Relaxed structures: P-3m1 MgBr2(0001) on Pnma SnSe(100)

12 cells of MgBr2(0001) on 8 of SnSe(100), with [5-1-40] along [012]; the film is strained by +1.6% and −1.8% in the plane and +0.5% along its normal. The learned potential PET-MAD placed the film on the substrate, for up to three pairs of terminations. DFT then relaxed up to 6 Å on each side of the interface, with the rest of the substrate held and the rest of the film rigid, and the same atoms of each slab alone.

The interface (72 Br, 36 Mg, 64 Se and 64 Sn atoms), relaxed in r2SCAN+rVV10:
236
Lattice="4.1122 9.2161 0 -12.3366 9.2161 0 0 0 53.76" pbc="T T F"
Sn -5.156 4.126 7.219
Sn -1.044 4.126 7.219
Sn -9.268 8.734 7.219
Sn -5.156 8.734 7.219
Sn -1.044 8.734 7.219
Sn 3.068 8.734 7.219
Sn -9.268 13.342 7.219
Sn -5.156 13.342 7.219
Se 1.012 2.27 7.524
Se -7.212 6.878 7.524
Se -3.1 6.878 7.524
Se 1.012 6.878 7.524
Se -7.212 11.486 7.524
Se -3.1 11.486 7.524
Se 1.012 11.486 7.524
Se -7.212 16.095 7.524
Se -5.158 4.575 9.921
Se -1.046 4.575 9.921
Se -9.27 9.184 9.921
Se -5.158 9.184 9.921
Se -1.046 9.184 9.921
Se 3.067 9.184 9.921
Se -9.27 13.792 9.921
Se -5.158 13.792 9.921
Sn -7.215 6.418 10.224
Sn -3.103 6.418 10.224
Sn 1.01 6.418 10.224
Sn -11.327 11.026 10.224
Sn -7.215 11.026 10.224
Sn -3.103 11.026 10.224
Sn 1.01 11.026 10.224
Sn -7.215 15.634 10.224
Sn -1.028 2.869 12.983
Sn -9.252 7.477 12.983
Sn -5.14 7.477 12.983
Sn -1.028 7.477 12.983
Sn 3.084 7.477 12.983
Sn -9.252 12.085 12.983
Sn -5.14 12.085 12.983
Sn -1.028 12.085 12.983
Se -3.084 4.697 13.319
Se 1.028 4.697 13.319
Se -11.309 9.305 13.319
Se -7.196 9.305 13.319
Se -3.084 9.305 13.319
Se 1.028 9.305 13.319
Se -7.196 13.913 13.319
Se -3.084 13.913 13.319
Se -1.028 2.393 15.708
Se -9.252 7.001 15.708
Se -5.14 7.001 15.708
Se -1.028 7.001 15.708
Se 3.084 7.001 15.708
Se -9.253 11.609 15.708
Se -5.14 11.609 15.708
Se -1.028 11.609 15.708
Sn -3.084 5.173 16.043
Sn 1.028 5.173 16.043
Sn -11.309 9.781 16.043
Sn -7.196 9.781 16.043
Sn -3.084 9.781 16.043
Sn 1.028 9.781 16.043
Sn -7.196 14.389 16.043
Sn -3.084 14.389 16.043
Sn -5.14 4.043 18.726
Sn -1.028 4.043 18.726
Sn -9.253 8.651 18.726
Sn -5.14 8.651 18.726
Sn -1.028 8.651 18.726
Sn 3.084 8.651 18.726
Sn -9.253 13.259 18.726
Sn -5.14 13.259 18.726
Se -7.196 6.824 19.062
Se -3.084 6.824 19.062
Se 1.028 6.824 19.062
Se -11.309 11.432 19.062
Se -7.196 11.432 19.062
Se -3.084 11.432 19.062
Se 1.028 11.432 19.062
Se -7.196 16.04 19.062
Se -5.14 4.519 21.451
Se -1.028 4.519 21.451
Se -9.252 9.128 21.451
Se -5.14 9.128 21.451
Se -1.028 9.128 21.451
Se 3.084 9.128 21.451
Se -9.253 13.736 21.451
Se -5.14 13.736 21.451
Sn -7.196 6.347 21.786
Sn -3.084 6.347 21.786
Sn 1.028 6.347 21.786
Sn -11.309 10.956 21.786
Sn -7.196 10.956 21.786
Sn -3.084 10.956 21.786
Sn 1.028 10.956 21.786
Sn -7.196 15.563 21.786
Sn -1.01 2.8 24.542
Sn -9.239 7.436 24.523
Sn -5.137 7.418 24.531
Sn -1.01 7.406 24.528
Sn -5.133 12.037 24.516
Sn -1.017 12.014 24.537
Sn 3.101 7.414 24.564
Sn -9.238 12.038 24.555
Se -3.074 4.649 24.782
Se -11.299 9.274 24.834
Se -7.183 9.276 24.842
Se -3.072 9.261 24.756
Se 1.039 9.257 24.84
Se -7.184 13.887 24.839
Se -3.069 13.874 24.799
Se 1.036 4.658 24.856
Se -9.234 6.989 27.225
Se -5.117 6.955 27.245
Se -1.037 6.957 27.243
Se -5.114 11.578 27.221
Se -1.023 2.34 27.257
Se 3.105 6.959 27.281
Se -9.235 11.595 27.266
Se -1.023 11.562 27.254
Sn -3.078 9.687 27.432
Sn -3.076 5.066 27.461
Sn 1.033 5.116 27.535
Sn -11.283 9.718 27.513
Sn -7.175 9.739 27.522
Sn 1.033 9.697 27.52
Sn -7.159 14.327 27.52
Sn -3.078 14.335 27.473
Br -0.163 3.319 30.988
Br 0.184 7.164 31
Br -6.304 7.903 31.017
Br 3.605 8.694 30.972
Br -9.397 10.212 30.974
Br 0.527 11.017 31.029
Br -5.968 11.749 30.995
Br -9.066 14.061 30.965
Br -5.624 15.587 30.987
Br -3.235 5.64 31.062
Br -2.877 9.461 31.073
Br -2.528 13.279 31.054
Mg -2.312 3.575 32.53
Mg 1.105 5.111 32.478
Mg -8.49 8.175 32.49
Mg 1.453 8.952 32.495
Mg -5.073 9.714 32.531
Mg -11.577 10.484 32.471
Mg -8.149 12.019 32.472
Mg -4.726 13.549 32.511
Mg -7.808 15.86 32.467
Mg -5.41 5.881 32.555
Mg -1.966 7.417 32.557
Mg -1.629 11.259 32.57
Br -1.395 1.522 34.008
Br -1.044 5.365 34.029
Br -7.597 6.139 34.025
Br 2.369 6.899 33.987
Br -10.67 8.438 33.98
Br -0.698 9.207 34.046
Br -7.253 9.978 34.004
Br -3.825 11.516 34.043
Br -10.317 12.276 33.979
Br -6.909 13.816 33.989
Br -4.479 3.837 34.058
Br -4.154 7.679 34.054
Br -0.164 3.337 37.342
Br -3.248 5.641 37.342
Br 0.178 7.177 37.342
Br -6.333 7.945 37.342
Br 3.605 8.713 37.342
Br -2.906 9.481 37.342
Br -9.417 10.249 37.342
Br 0.521 11.017 37.342
Br -5.99 11.785 37.342
Br -2.563 13.321 37.342
Br -9.074 14.089 37.342
Br -5.647 15.625 37.342
Mg -2.335 3.595 38.842
Mg 1.091 5.131 38.842
Mg -5.42 5.899 38.842
Mg -1.993 7.435 38.842
Mg -8.504 8.203 38.842
Mg 1.434 8.971 38.842
Mg -5.077 9.739 38.842
Mg -11.588 10.507 38.842
Mg -1.65 11.275 38.842
Mg -8.161 12.043 38.842
Mg -4.734 13.579 38.842
Mg -7.818 15.883 38.842
Br -1.423 1.548 40.342
Br -4.507 3.852 40.342
Br -1.08 5.388 40.342
Br -7.591 6.156 40.342
Br 2.346 6.924 40.342
Br -4.165 7.692 40.342
Br -10.676 8.46 40.342
Br -0.738 9.228 40.342
Br -7.249 9.996 40.342
Br -3.822 11.532 40.342
Br -10.333 12.3 40.342
Br -6.906 13.836 40.342
Br -0.18 3.355 43.642
Br -3.265 5.659 43.642
Br 0.162 7.195 43.642
Br -6.349 7.963 43.642
Br 3.589 8.731 43.642
Br -2.922 9.499 43.642
Br -9.433 10.267 43.642
Br 0.505 11.035 43.642
Br -6.006 11.803 43.642
Br -2.579 13.339 43.642
Br -9.09 14.107 43.642
Br -5.664 15.643 43.642
Mg -2.355 3.616 45.141
Mg 1.072 5.152 45.141
Mg -5.439 5.92 45.141
Mg -2.012 7.456 45.141
Mg -8.523 8.224 45.141
Mg 1.415 8.992 45.141
Mg -5.096 9.76 45.141
Mg -11.607 10.528 45.141
Mg -1.669 11.296 45.141
Mg -8.18 12.064 45.141
Mg -4.753 13.6 45.141
Mg -7.837 15.905 45.141
Br -1.441 1.573 46.649
Br -4.525 3.877 46.649
Br -1.099 5.412 46.649
Br -7.61 6.181 46.649
Br 2.328 6.949 46.649
Br -4.183 7.717 46.649
Br -10.694 8.485 46.649
Br -0.756 9.253 46.649
Br -7.267 10.021 46.649
Br -3.84 11.557 46.649
Br -10.351 12.325 46.649
Br -6.924 13.861 46.649

The strained slab of P-3m1 MgBr2(0001) alone (72 Br and 36 Mg atoms), relaxed in r2SCAN+rVV10:
108
Lattice="4.1122 9.2161 0 -12.3366 9.2161 0 0 0 28.8" pbc="T T F"
Br -0.125 3.285 6.628
Br -3.21 5.588 6.627
Br 0.218 7.124 6.629
Br -6.291 7.892 6.627
Br 3.644 8.662 6.631
Br -2.866 9.427 6.628
Br -9.375 10.198 6.63
Br 0.559 10.966 6.628
Br -5.948 11.731 6.629
Br -2.524 13.269 6.629
Br -9.035 14.037 6.63
Br -5.606 15.573 6.63
Mg -2.299 3.548 8.134
Mg 1.128 5.083 8.135
Mg -5.383 5.852 8.135
Mg -1.957 7.387 8.135
Mg -8.464 8.156 8.134
Mg 1.469 8.925 8.135
Mg -5.04 9.691 8.135
Mg -11.55 10.462 8.136
Mg -1.615 11.228 8.134
Mg -8.122 11.998 8.136
Mg -4.698 13.532 8.135
Mg -7.781 15.837 8.135
Br -1.386 1.503 9.633
Br -4.47 3.806 9.631
Br -1.043 5.342 9.633
Br -7.555 6.11 9.633
Br 2.383 6.879 9.631
Br -4.128 7.646 9.635
Br -10.636 8.415 9.631
Br -0.703 9.183 9.633
Br -7.21 9.951 9.633
Br -3.786 11.487 9.633
Br -10.293 12.256 9.634
Br -6.868 13.794 9.635
Br -0.17 3.372 12.866
Br -3.255 5.676 12.866
Br 0.172 7.212 12.866
Br -6.339 7.98 12.866
Br 3.599 8.748 12.866
Br -2.912 9.516 12.866
Br -9.423 10.284 12.866
Br 0.515 11.052 12.866
Br -5.996 11.82 12.866
Br -2.569 13.356 12.866
Br -9.08 14.124 12.866
Br -5.653 15.66 12.866
Mg -2.342 3.63 14.366
Mg 1.085 5.166 14.366
Mg -5.426 5.934 14.366
Mg -1.999 7.47 14.366
Mg -8.51 8.238 14.366
Mg 1.428 9.006 14.366
Mg -5.083 9.774 14.366
Mg -11.594 10.543 14.366
Mg -1.656 11.31 14.366
Mg -8.167 12.079 14.366
Mg -4.74 13.614 14.366
Mg -7.825 15.919 14.366
Br -1.429 1.583 15.866
Br -4.513 3.887 15.866
Br -1.087 5.423 15.866
Br -7.598 6.191 15.866
Br 2.34 6.959 15.866
Br -4.171 7.728 15.866
Br -10.682 8.495 15.866
Br -0.744 9.264 15.866
Br -7.255 10.031 15.866
Br -3.828 11.568 15.866
Br -10.339 12.335 15.866
Br -6.912 13.872 15.866
Br -0.187 3.39 19.166
Br -3.271 5.694 19.166
Br 0.156 7.231 19.166
Br -6.355 7.999 19.166
Br 3.583 8.767 19.166
Br -2.928 9.534 19.166
Br -9.439 10.303 19.166
Br 0.499 11.07 19.166
Br -6.012 11.839 19.166
Br -2.585 13.375 19.166
Br -9.097 14.143 19.166
Br -5.67 15.679 19.166
Mg -2.361 3.651 20.665
Mg 1.066 5.187 20.665
Mg -5.445 5.955 20.665
Mg -2.018 7.491 20.665
Mg -8.529 8.259 20.665
Mg 1.409 9.027 20.665
Mg -5.102 9.796 20.665
Mg -11.613 10.563 20.665
Mg -1.675 11.332 20.665
Mg -8.186 12.1 20.665
Mg -4.76 13.636 20.665
Mg -7.844 15.94 20.665
Br -1.448 1.608 22.173
Br -4.532 3.912 22.173
Br -1.105 5.448 22.173
Br -7.616 6.216 22.173
Br 2.322 6.984 22.173
Br -4.189 7.752 22.173
Br -10.7 8.52 22.173
Br -0.762 9.288 22.173
Br -7.273 10.056 22.173
Br -3.846 11.592 22.173
Br -10.357 12.36 22.173
Br -6.93 13.896 22.173
